Relaxed surfaces of InSe2 (C2/m)

Miller indices refer to the conventional cell with roughly a = 7.4 Å, b = 4.0 Å, c = 11.6 Å, beta = 96.2°. A slab's termination, or an adsorbate's site, needn't be the most stable one. Unless it was free, the lattice is the bulk crystal's, which may come from another functional.

A (11-3) slab (10 In and 20 Se atoms), relaxed in r2SCAN+rVV10:
30
Lattice="4.1336 0 0 1.616 14.6931 0 0 0 26.1033" pbc="T T F"
Se 3.955 14.172 7.142
Se 3.606 10.648 7.271
In 1.825 12.518 7.684
Se 2.228 5.079 8.128
Se 2.722 8.664 8.226
In 4.306 6.409 8.814
In 2.494 0.343 9.723
Se 0.408 1.993 9.659
Se 1.768 12.955 10.291
In 2.537 8.884 11.023
Se 4.834 10.948 10.955
Se 4.618 7.213 11.302
In 0.589 2.596 12.332
Se 2.655 4.244 12.357
Se 2.361 0.49 12.571
Se 3.083 13.21 13.532
Se 2.789 9.456 13.747
In 4.854 11.104 13.772
Se 0.826 6.487 14.801
Se 0.61 2.752 15.148
In 2.907 4.816 15.08
Se 3.676 0.745 15.812
Se 5.036 11.707 16.444
In 2.95 13.357 16.38
In 1.138 7.291 17.29
Se 2.721 5.036 17.877
Se 3.216 8.621 17.975
In 3.619 1.182 18.42
Se 1.838 3.052 18.833
Se 3.104 14.221 18.961

A (11-2) slab (10 In and 20 Se atoms), relaxed in r2SCAN+rVV10:
30
Lattice="4.1336 0 0 -0.6692 12.6748 0 0 0 26.8547" pbc="T T F"
Se 2.251 4.415 6.759
Se -0.527 10.049 7.057
Se 0.463 0.856 7.612
Se 2.758 7.895 7.587
In 0.197 5.551 7.728
In 1.805 11.799 7.806
In 0.624 1.139 10.321
Se 0.507 5.845 10.323
In 2.55 7.554 10.352
Se 1.757 11.691 10.453
Se 2.676 2.765 10.623
Se 0.694 9.592 10.706
Se 2.8 7.562 13.11
Se 0.513 0.711 13.152
In 2.864 2.805 13.367
In 0.732 9.171 13.488
Se 0.796 4.414 13.745
Se 3.082 11.265 13.703
Se 2.902 2.384 16.149
Se 0.919 9.211 16.232
Se 1.838 0.285 16.402
In 1.046 4.422 16.502
Se 3.088 6.131 16.532
In 2.971 10.837 16.533
In 1.79 0.177 19.049
In 3.399 6.425 19.127
Se 3.132 11.12 19.243
Se 0.838 4.081 19.267
Se -0.011 1.927 19.798
Se 1.344 7.561 20.096

A (31-4) slab (14 In and 28 Se atoms), relaxed in r2SCAN+rVV10:
42
Lattice="6.9028 0 0 -0.1392 13.139 0 0 0 26.2252" pbc="T T F"
Se 5.69 10.347 7.029
Se 6.427 2.85 7.437
Se 3.815 11.502 7.788
In 4.205 3.855 7.872
Se 4.823 6.341 8.214
Se 2.622 9.444 8.916
In 0.339 10.647 9.035
In 0.146 4.863 9.06
Se 1.223 13.051 9.59
Se 2.455 3.418 9.658
Se 1.426 7.147 9.904
In 3.542 11.923 10.482
In 3.636 5.703 10.587
Se 4.931 0.993 11.283
Se 5.776 10.468 11.267
Se 5.968 4.518 11.467
Se 5.071 8.234 11.615
In 0.41 0.088 12.097
In 0.343 6.632 12.383
Se 2.439 11.639 12.969
Se 1.626 2.207 13.063
Se 2.74 5.688 13.162
Se 1.788 9.395 13.257
In 4.024 1.263 13.842
In 3.957 7.807 14.128
Se 6.06 12.8 14.61
Se 5.302 3.377 14.758
Se 6.339 6.902 14.942
Se 5.355 10.566 14.958
In 0.731 2.192 15.638
In 0.685 9.111 15.744
Se 2.94 0.748 16.321
Se 1.912 4.477 16.567
Se 3.005 7.983 16.636
In 4.22 3.032 17.165
In 3.889 10.387 17.19
Se 1.606 11.59 17.309
Se 6.447 1.554 18.011
In 0.162 4.04 18.353
Se 0.413 9.533 18.437
Se 4.843 5.045 18.788
Se 5.44 10.687 19.196
